Relaxed structures: amorphous Al55Si28Hf17 oxynitride with 41% N

A learned potential made each cell by melting and quenching, and DFT then relaxed it at 0 K.

A cell of the glass, with its volume free (Al23Hf7N25O35Si12), relaxed in r2SCAN+rVV10:
102
Lattice="10.431 0 0 0 10.431 0 0 0 10.431" pbc="T T T"
O 4.226 1.11 0.107
Al 8.194 1.592 0.217
N 5.725 9.22 0.375
Si 3.136 5.431 0.457
O 4.303 6.548 0.589
O 8.406 0.023 0.925
O 6.96 5.681 0.979
O 0.632 7.808 1
Al 9.823 9.332 0.982
Al 4.108 8.33 1.341
O 2.524 0.67 1.622
N 7.933 2.934 1.615
N 10.336 5.087 1.568
O 8.662 8.013 1.665
N 4.989 3.206 1.799
N 2.799 4.832 2.028
Hf 6.95 9.528 2.046
Al 4.066 1.385 2.149
O 0.687 2.702 2.081
O 5.922 7.749 2.217
N 5.884 0.789 2.342
Si 1.342 8.476 2.335
Si 1.203 4.232 2.411
Al 9.704 6.709 2.395
Si 6.45 2.401 2.474
N 0.418 9.93 2.493
Al 9.008 4.053 2.66
Al 6.871 6.319 2.66
Al 1.325 1.201 2.817
N 2.938 8.286 2.757
Si 4.246 4.351 2.853
O 5.349 5.551 3.352
O 0.616 7.363 3.399
N 8.416 5.727 3.452
O 2.897 1.827 3.603
O 8.491 9.397 3.948
O 1.221 4.283 4.042
N 6.504 2.696 4.129
Al 10.191 9.88 4.17
O 9.198 3.565 4.418
O 3.954 3.898 4.42
Al 2.208 7.734 4.488
N 0.361 1.278 4.669
O 6.675 7.576 4.718
Al 5.252 6.592 4.873
O 6.321 10.158 5.015
Si 7.46 8.954 5.147
Si 6.594 1.362 5.229
Hf 2.266 3.008 5.206
Al 8.697 5.169 5.266
O 3.797 7.4 5.28
N 1.095 9.102 5.254
Si 9.584 2.286 5.367
Al 5.516 3.612 5.424
N 8.215 1.401 5.846
O 1.598 6.558 5.804
Al 1.282 0.293 6.107
N 5.083 5.321 6.234
N 5.415 1.93 6.309
O 7.386 4.323 6.291
N 2.643 1.382 6.478
O 9.552 6.198 6.499
N 8.249 8.874 6.628
O 10.272 3.015 6.683
Hf 0.431 7.899 6.823
Hf 3.201 6.24 6.931
O 2.603 4.243 7.015
Si 4.133 1.328 7.229
Si 6.398 5.252 7.264
O 7.241 6.601 7.274
Hf 8.496 0.34 7.52
N 0.114 10.329 7.474
N 2.32 7.99 7.92
Al 6.881 8.333 7.86
Al 8.808 6.418 8.225
O 4.292 10.321 8.153
O 4.091 2.474 8.418
Al 9.87 3.336 8.378
N 5.107 7.718 8.356
O 6.875 10.083 8.496
Al 2.47 3.256 8.577
Si 3.749 8.717 8.611
O 6.063 4.858 8.825
O 10.408 7.03 8.88
Si 0.373 0.646 8.998
O 0.921 3.944 9.126
O 1.802 1.507 9.204
N 9.389 1.682 9.172
N 8.947 4.772 9.155
O 7.839 7.619 9.285
Al 5.693 0.308 9.698
Al 1.407 8.04 9.744
N 6.557 2.125 9.855
O 3.518 4.125 9.96
Al 0.226 5.352 10.031
Al 4.761 2.756 10.103
O 1.898 6.133 10.13
N 0.591 9.839 10.077
Hf 7.336 4.137 10.217
N 3.11 8.905 10.215
Hf 6.145 7.281 10.273
Al 2.516 0.248 10.384

A cell of the glass, with its volume free (Al22Hf7N24O35Si12), relaxed in r2SCAN+rVV10:
100
Lattice="10.4461 0 0 0 10.4461 0 0 0 10.4461" pbc="T T T"
N 3.761 4.746 0.061
N 5.334 9.393 0.243
Al 5.565 0.722 0.398
Si 0.219 5.052 0.389
N 1.03 1.604 0.737
O 0.616 6.628 0.669
O 4.062 1.436 0.812
Hf 6.439 7.743 0.841
Al 9.009 9.539 1.021
Si 2.543 0.798 1.054
O 6.968 1.566 1.121
Al 5.484 4.406 1.058
O 1.23 4.2 1.352
O 9.331 5.211 1.45
N 5.436 6.158 1.604
N 0.029 8.782 1.734
O 2.29 9.773 1.928
Al 9.922 6.999 2.121
O 8.176 7.471 2.149
N 9.224 2.717 2.323
O 6.987 4.112 2.323
Hf 2.966 4.963 2.254
O 8.076 10.051 2.435
Al 7.997 1.398 2.605
Si 8.594 4.229 2.601
O 2.573 1.567 2.658
Hf 0.771 2.566 2.69
N 4.553 3.716 2.688
Si 0.927 9.662 2.869
N 5.827 8.373 2.997
Si 5.012 6.875 3.059
N 3.337 6.726 3.22
O 0.137 0.574 3.357
Al 4.027 2.107 3.46
Al 7.627 8.514 3.478
O 5.427 0.953 3.7
O 1.927 3.986 3.749
O 0.115 6.609 3.679
Al 5.946 4.271 3.755
O 8.592 4.872 4.092
Al 5.256 9.669 4.111
O 5.749 5.947 4.319
O 1.243 8.93 4.273
O 8.082 1.466 4.39
Al 2.595 7.804 4.42
O 3.826 9.121 4.864
Al 9.746 1.017 4.952
Al 9.478 6.146 4.966
O 3.595 2.275 5.117
N 8.109 7.612 5.125
O 6.848 9.81 5.085
Al 6.486 1.348 5.159
O 6.374 3.267 5.157
Al 2.117 3.086 5.337
N 0.34 2.458 5.354
Al 6.539 6.684 5.754
N 9.52 9.974 5.988
Si 8.076 9.11 6.072
N 2.352 7.376 6.183
O 5.375 7.78 6.492
Hf 0.77 8.823 6.518
Si 6.914 3.853 6.637
N 10.329 5.637 6.598
Al 3.658 8.729 6.63
O 5.709 0.998 6.694
Al 1.902 5.772 6.839
N 2.027 3.949 6.94
O 8.29 3.059 7.001
N 7.01 5.464 6.968
N 2.205 9.99 6.999
Hf 10.307 3.435 7.077
O 5.676 3.415 7.648
N 7.668 8.908 7.741
Si 5.23 1.892 7.924
Al 5.973 8.214 8.113
O 4.456 9.183 8.242
Al 2.333 0.719 8.31
O 3.146 5.723 8.275
Al 9.919 6.176 8.338
O 3.641 1.962 8.37
O 0.9 1.867 8.522
N 10.404 8.049 8.516
Hf 2.489 3.847 8.942
Al 6.922 5.488 8.864
Si 8.953 8.991 8.889
N 0.51 4.717 9.202
O 6.128 1.481 9.269
O 8.503 6.009 9.287
N 5.655 6.795 9.344
Si 3.968 6.257 9.649
O 9.109 2.432 9.727
Si 3.894 9.121 9.831
N 9.774 10.265 9.843
Si 10.392 1.436 9.89
N 2.561 10.233 9.921
Al 7.426 2.52 10.091
O 6.646 4.106 10.106
N 3.076 7.653 10.106
Hf 1.174 8.538 10.339
O 8.129 8.529 10.28

A cell of the glass, with its volume free (Al24Hf7N24O36Si11), relaxed in r2SCAN+rVV10:
102
Lattice="10.5215 0 0 0 10.5215 0 0 0 10.5215" pbc="T T T"
Si 8.053 1.958 0.065
N 2.635 7.119 0.28
N 2.261 4.511 0.43
O 5.303 0.341 0.498
Al 5.679 4.244 0.463
Si 2.581 2.87 0.601
O 0.057 6.711 0.616
Si 3.919 8.156 0.751
Hf 8.658 5.765 0.964
N 4.256 2.896 1.091
Al 10.074 2.824 1.271
O 6.782 9.299 1.409
Hf 8.883 9.288 1.461
N 6.876 4.865 1.623
N 8.491 1.811 1.77
N 1.405 2.258 1.776
Hf 1.234 5.655 1.761
N 3.543 9.531 1.767
N 8.242 7.419 1.921
O 4.745 7.313 2.003
N 10.057 4.53 2.083
Al 5.466 10.222 2.217
Hf 2.059 0.208 2.496
N 0.301 9.715 2.529
Al 6.534 7.645 2.692
O 5.934 1.43 2.902
Al 4.491 2.563 2.938
Si 7.581 1.943 3.196
Si 6.543 4.698 3.261
O 1.483 6.929 3.384
Hf 3.214 8.034 3.426
Si 1.65 2.872 3.536
O 2.262 4.429 3.548
O 5.085 4.06 3.559
Al 9.509 4.184 3.804
N 5.812 9.111 3.825
N 2.966 1.751 3.879
N 7.706 3.557 3.948
O 8.706 9.107 3.9
O 6.737 6.177 3.957
Si 10.267 9.464 4.081
N 0.153 2.84 4.311
O 2.571 9.754 4.31
N 8.072 1.077 4.535
O 9.436 5.753 4.691
Al 7.332 9.912 4.665
Al 0.437 6.626 4.858
N 3.868 6.991 4.942
Al 3.057 5.303 5.014
O 0.103 0.165 5.157
O 0.308 8.336 5.221
Al 9.676 1.644 5.27
Al 2.937 0.501 5.638
Al 7.821 6.101 5.608
O 7.134 7.753 5.804
Hf 5.189 8.179 5.813
Al 7.479 3.034 5.902
O 1.466 5.706 5.918
N 4.132 4.439 6.132
N 5.954 2.006 6.235
O 4.462 10.15 6.196
O 7.187 4.678 6.385
O 6.924 9.968 6.456
Si 4.621 2.947 6.568
Al 0.384 9.581 6.599
O 3.306 1.942 6.731
O 9.01 2.419 6.742
Si 5.739 0.465 6.885
O 1.893 10.381 7.031
O 8.753 6.835 7.085
Al 7.973 8.505 7.274
O 5.139 6.925 7.536
N 9.436 9.468 7.51
O 1.107 3.282 7.588
Al 1.091 5.167 7.607
Al 4.476 5.257 7.772
O 9.868 4.713 7.98
Al 2.715 3.149 8.169
Al 10.011 2.825 8.296
O 4.661 3.282 8.26
N 2.732 5.169 8.434
Si 9.355 6.171 8.411
O 5.532 0.343 8.493
O 0.37 6.834 8.583
Al 1.74 0.409 8.816
O 0.102 1.068 8.751
O 7.017 8.447 8.807
Al 9.438 10.29 9.089
Al 5.839 7.139 9.165
O 8.208 6.148 9.547
N 2.692 1.912 9.625
O 1.83 9.422 9.629
Hf 4.847 1.764 9.832
N 4.95 5.549 9.823
N 7.968 0.342 10.023
Si 3.16 5.637 10.018
Al 0.898 7.948 10.013
Al 6.418 9.778 10.001
N 9.355 2.952 10.084
O 4.995 8.439 10.09
O 6.592 2.8 10.239
O 9.919 9.024 10.312

A cell of the glass, with its volume free (Al23Hf7N25O35Si12), relaxed in r2SCAN+rVV10:
102
Lattice="10.4563 0 0 0 10.4563 0 0 0 10.4563" pbc="T T T"
O 10.418 3.603 0.079
O 3.525 6.061 0.091
N 5.487 3.895 0.307
O 2.581 3.801 0.355
Si 5.445 2.176 0.503
O 8.318 5.3 0.907
O 1.038 6.017 0.982
Si 5.718 8.236 0.951
N 1.733 8.978 0.994
N 3.941 1.432 1.116
Si 4.667 5.212 1.058
N 5.783 6.47 1.088
O 7.503 8.258 1.107
N 1.211 1.504 1.258
Al 9.138 8.963 1.367
Al 2.437 0.109 1.483
Al 9.772 4.347 1.591
Al 7.418 6.542 1.801
O 6.311 1.63 1.888
Al 1.367 7.447 2.036
O 9.047 2.697 2.129
N 9.218 0.057 2.211
Si 10.208 1.417 2.171
Hf 2.675 2.924 2.194
N 5.084 9.101 2.288
Al 4.91 0.497 2.514
O 4.017 4.627 2.456
O 9.955 7.665 2.472
O 0.965 3.885 2.651
O 2.907 7.463 2.929
Al 7.461 2.415 2.982
N 2.966 10.355 3.239
Si 3.762 8.805 3.38
N 9.423 5.08 3.454
O 6.54 3.857 3.616
N 7.511 6.793 3.563
O 0.325 1.43 3.744
Si 9.232 6.773 3.728
O 3.505 2.746 3.961
Si 0.538 4.681 4.035
O 1.298 6.117 4.021
Al 9.286 10.413 4.095
O 5.262 0.784 4.231
Al 4.731 4.067 4.272
Al 1.58 0.275 4.439
O 7.983 1.505 4.455
Al 7.57 5.031 4.501
N 0.345 9.435 4.601
Al 2.85 6.676 4.837
O 7.903 9.426 4.77
N 3.815 8.349 5.015
Al 7.259 7.739 5.242
Al 3.987 1.628 5.269
N 4.115 5.421 5.324
O 0.807 3.897 5.399
N 9.201 7.024 5.434
Hf 6.501 0.196 5.679
O 5.119 2.979 5.788
O 8.424 4.022 5.777
N 2.26 1.161 5.96
Al 8.429 2.312 6.029
N 6.745 6.015 5.993
Hf 0.169 8.268 6.118
O 9.893 1.368 6.291
Al 0.939 2.435 6.313
O 1.784 7.039 6.386
Si 4.453 8.415 6.542
N 6.144 8.805 6.545
O 4.695 0.745 6.747
Si 5.157 5.685 6.663
Hf 8.499 5.686 7.147
N 7.233 1.464 7.17
Al 3.003 0.466 7.595
N 4.542 7.019 7.583
O 9.797 9.429 7.575
O 3.511 9.222 7.675
Hf 5.323 2.537 7.791
O 5.462 4.581 7.928
Al 10.314 0.682 7.992
Al 1.327 6.529 7.983
O 10.066 6.897 7.981
N 0.572 2.56 8.125
Al 6.296 8.307 8.44
O 3.438 2.012 8.532
N 8.265 4.204 8.578
N 7.55 6.952 8.656
Al 8.939 8.276 8.73
Si 7.455 0.822 8.783
O 1.719 5.132 8.849
O 7.565 9.623 8.866
N 1.431 0.102 8.981
Al 9.568 3.119 9.109
O 1.894 7.816 9.103
Al 3.735 7.857 9.05
O 8.999 1.311 9.176
N 6.173 1.569 9.554
Hf 1.758 2.217 9.713
Hf 6.956 5.15 9.703
N 5.148 8.615 9.88
Si 1.148 9.119 9.904
O 9.937 8.731 10.165
Si 2.062 5.298 10.407

A cell of the glass, with its volume free (Al23Hf7N25O35Si12), relaxed in r2SCAN+rVV10:
102
Lattice="10.5535 0 0 0 10.5535 0 0 0 10.5535" pbc="T T T"
N 8.071 7.249 0.065
Al 10.007 7.182 0.181
Al 3.273 5.069 0.395
Al 8.242 9.448 0.441
N 10.022 5.098 0.455
O 3.131 6.846 0.521
O 5.63 1.567 0.559
O 5.176 9.715 0.617
O 8.575 0.65 0.834
Al 4.565 8.019 0.79
Al 2.202 1.826 0.858
N 0.621 0.861 1.108
N 7.063 3.89 1.327
N 2.318 3.581 1.499
Al 0.591 4.175 1.593
Al 8.717 4.459 1.666
N 5.813 6.959 1.693
Si 7.46 7.16 1.674
O 0.425 7.371 1.716
O 3.32 0.884 1.803
Al 5.06 0.499 1.858
Si 9.651 1.322 1.917
O 7.95 8.752 2.088
N 9.868 3.009 2.327
N 3.492 8.67 2.399
Hf 2.319 7.036 2.514
O 4.718 2.996 2.646
N 3.688 5.474 2.67
Si 6.231 3.596 2.778
N 8.397 6.112 2.778
Si 3.326 3.821 2.937
Hf 2.16 10.253 2.998
O 0.617 5.166 3.083
Si 5.163 6.291 3.11
Al 10.168 6.707 3.133
N 5.824 10.211 3.299
N 9.005 0.611 3.495
O 0.422 9.281 3.54
Al 7.587 9.852 3.472
O 6.988 2.498 3.646
O 6.079 5.006 3.629
Si 4.573 9.13 3.801
N 1.112 1.221 4.159
Si 10.406 0.049 4.302
Hf 0.512 3.287 4.308
N 5.081 7.542 4.284
O 1.733 7.084 4.441
N 2.685 3.4 4.456
Si 8.29 5.778 4.63
N 3.429 10.171 4.587
O 8.914 4.243 4.715
N 9.698 6.84 4.93
O 7.916 8.906 4.949
Hf 8.15 2.242 5.184
Hf 3.022 1.409 5.598
Si 0.739 6.574 5.618
N 7.151 6.006 5.899
Al 5.402 6.77 5.901
O 10.084 10.125 5.871
N 10.091 2.403 6.042
Al 2.899 4.533 5.985
Al 9.425 8.393 6.003
N 1.025 4.978 6.073
O 4.146 5.657 6.206
Al 7.036 9.321 6.42
O 4.826 1.433 6.465
N 7.422 0.589 6.619
N 6.981 3.245 6.589
O 0.536 7.787 6.774
Al 0.115 0.898 6.998
Al 10.302 3.966 6.976
N 1.884 0.732 7.1
Si 6.224 1.815 7.117
O 2.996 3.235 7.143
Si 7.413 4.799 7.102
N 5.695 8.248 7.107
O 8.339 8.408 7.443
O 8.992 4.924 7.572
O 3.036 7.92 7.97
Si 4.484 8.488 8.254
Al 8.017 0.559 8.44
Al 1.367 8.056 8.362
O 0.431 3.494 8.526
O 6.706 5.309 8.534
Al 2.671 0.266 8.606
O 9.792 0.618 8.606
Al 2.229 3.228 8.662
O 4.335 10.12 8.72
N 6.512 1.677 8.799
Hf 7.11 7.315 8.773
O 0.429 6.845 9.254
O 1.498 9.638 9.274
Al 0.4 5.052 9.45
O 7.267 9.819 9.494
O 2.146 4.742 9.615
O 5.217 7.74 9.555
O 2.577 1.751 9.657
Al 5.704 0.255 9.847
Al 0.139 10.475 10.116
Hf 6.196 3.307 10.174
O 4.555 4.187 10.231
O 9.858 9.008 10.486

A cell of the glass, with its volume free (Al22Hf8N24O35Si11), relaxed in r2SCAN+rVV10:
100
Lattice="10.4138 0 0 0 10.4138 0 0 0 10.4138" pbc="T T T"
O 2.659 3.731 0.091
N 3.854 1.276 0.194
Hf 10.08 1.981 0.379
N 5.72 4.124 0.396
Hf 2.266 0.252 0.828
O 8.204 5.527 0.984
O 3.514 6.8 1.043
N 6.206 1.179 1.157
Al 4.891 2.443 1.15
O 0.127 4.169 1.326
Al 1.811 6.246 1.304
N 8.302 8.466 1.276
Si 7.082 4.326 1.441
Al 4.442 8.257 1.377
Si 9.449 9.682 1.373
N 8.21 3.084 1.531
Al 1.866 3.543 1.686
O 0.325 7.02 1.8
O 5.966 7.323 1.795
N 1.194 1.842 1.936
N 8.993 0.756 2.069
Si 7.515 1.608 2.065
O 0.534 9.61 2.248
Hf 4.525 5.361 2.326
N 3.472 9.385 2.519
N 2.34 5.037 2.595
O 4.349 3.139 2.698
Al 9.317 4.183 2.652
Al 7.315 8.112 2.885
N 6.456 4.636 2.958
Si 10.283 7.079 3.327
Al 1.844 9.105 3.431
O 6.522 9.606 3.445
Hf 0.068 1.243 3.664
O 6.913 1.864 3.665
O 9.563 5.623 3.734
O 8.962 7.931 3.778
Al 4.761 9.738 3.797
Al 5.726 3.208 3.912
O 9.449 3.054 3.96
N 4.178 6.241 4.085
Al 2.399 5.863 4.254
N 1.276 7.475 4.256
O 6.781 7.15 4.44
Al 7.056 0.373 4.695
O 8.905 0.506 4.786
N 1.375 10.288 4.788
O 4.903 0.659 4.924
Al 8.335 6.42 5.01
Si 5.25 7.02 5.08
O 4.717 8.568 5.182
N 0.766 2.374 5.645
Al 8.99 3.426 5.64
O 5.459 3.52 5.624
O 1.93 4.956 5.626
N 7.829 4.864 5.828
Si 1.304 0.891 6.197
Hf 0.9 8.538 6.193
O 9.221 7.314 6.317
Si 6.281 4.678 6.39
N 7.131 0.011 6.505
Si 1.159 3.84 6.463
O 5.494 6.138 6.458
Al 8.934 0.715 6.56
Hf 4.297 10.227 6.685
O 10.07 4.398 6.799
O 2.661 8.911 6.854
O 2.687 1.108 7.035
N 8.283 2.397 7.102
N 0.135 10.403 7.153
Al 6.735 1.477 7.711
O 5.323 8.711 7.749
O 1.869 3.742 7.94
Al 6.95 9.364 7.927
Al 8.679 4.122 8.019
Si 9.256 7.2 7.961
O 6.598 4.275 8.066
N 4.948 1.234 8.179
N 0.369 7.918 8.184
O 4.139 4.318 8.616
O 8.045 8.197 8.583
O 3.052 6.81 8.653
Hf 3.097 2.181 8.852
N 8.806 5.894 8.926
Al 4.539 7.736 8.95
Al 0.648 10.007 8.967
O 7.099 0.266 9.101
Al 2.527 4.964 9.135
Si 5.534 4.757 9.256
Si 1.611 7.502 9.266
O 5.704 6.416 9.408
O 9.541 3.482 9.478
N 1.312 1.274 9.593
Al 5.511 0.411 10.017
N 1.171 5.97 9.987
N 1.96 8.979 10.001
Al 9.904 5.094 10.247
O 5.025 8.951 10.254
O 9.796 10.241 10.267
Hf 7.496 7.175 10.396
